Relaxed crystal structures

Rb3Ba5Ni4Ir4O24 (P-6m2), relaxed in r2SCAN:
{"group": "P-6m2", "cell": {"a": 5.775, "c": 18.852}, "sites": [["Rb", "1a", 0, 0, 0], ["Rb", "2g", 0, 0, 0.3828], ["Ba", "2h", "1/3", "2/3", 0.1193], ["Ba", "2i", "2/3", "1/3", 0.2586], ["Ba", "1f", "2/3", "1/3", 0.5], ["Ni", "2g", 0, 0, 0.1883], ["Ni", "2h", "1/3", "2/3", 0.4362], ["Ir", "2i", "2/3", "1/3", 0.0729], ["Ir", "2h", "1/3", "2/3", 0.301], ["O", "3j", 0.5205, 0.4795, 0], ["O", "6n", 0.826, 0.174, 0.1287], ["O", "6n", 0.1737, 0.8263, 0.2445], ["O", "6n", 0.4787, 0.5213, 0.371], ["O", "3k", 0.1934, 0.8066, 0.5]]}

BaNi3Ir2O12 (P-3), relaxed in r2SCAN:
{"group": "P-3", "cell": {"a": 4.966, "c": 9.952}, "sites": [["Ni", "1a", 0, 0, 0], ["Ba", "1b", 0, 0, 0.5], ["Ni", "2d", "1/3", "2/3", 0.2116], ["Ir", "2d", "1/3", "2/3", 0.793], ["O", "6g", 0.3336, 0.3407, 0.1101], ["O", "6g", 0.602, 0.6108, 0.3183]]}

RbBaNiIrO6 (R-3m), relaxed in HSE06:
{"group": "R-3m", "cell": {"a": 5.848, "c": 28.001}, "sites": [["Rb", "6c", 0, 0, 0.1331], ["Ba", "6c", 0, 0, 0.284], ["Ni", "3a", 0, 0, 0], ["Ni", "3b", 0, 0, 0.5], ["Ir", "6c", 0, 0, 0.4081], ["O", "18h", 0.473, 0.527, 0.1226], ["O", "18h", 0.4906, 0.5094, 0.2946]]}

Rb4Ba6Ni5Ir5O30 (P-3m1), relaxed in r2SCAN:
{"group": "P-3m1", "cell": {"a": 5.776, "c": 23.439}, "sites": [["Rb", "2d", "1/3", "2/3", 0.7423], ["Rb", "2c", 0, 0, 0.34], ["Ba", "2d", "1/3", "2/3", 0.0459], ["Ba", "2c", 0, 0, 0.1518], ["Ba", "2d", "1/3", "2/3", 0.5578], ["Ni", "2d", "1/3", "2/3", 0.9005], ["Ni", "2d", "1/3", "2/3", 0.2994], ["Ni", "1b", 0, 0, 0.5], ["Ir", "1a", 0, 0, 0], ["Ir", "2d", "1/3", "2/3", 0.1899], ["Ir", "2d", "1/3", "2/3", 0.4092], ["O", "6i", 0.8407, 0.1593, 0.0481], ["O", "6i", 0.4939, 0.5061, 0.145], ["O", "6i", 0.1905, 0.8095, 0.2462], ["O", "6i", 0.4762, 0.5238, 0.3524], ["O", "6i", 0.1734, 0.8266, 0.4538]]}
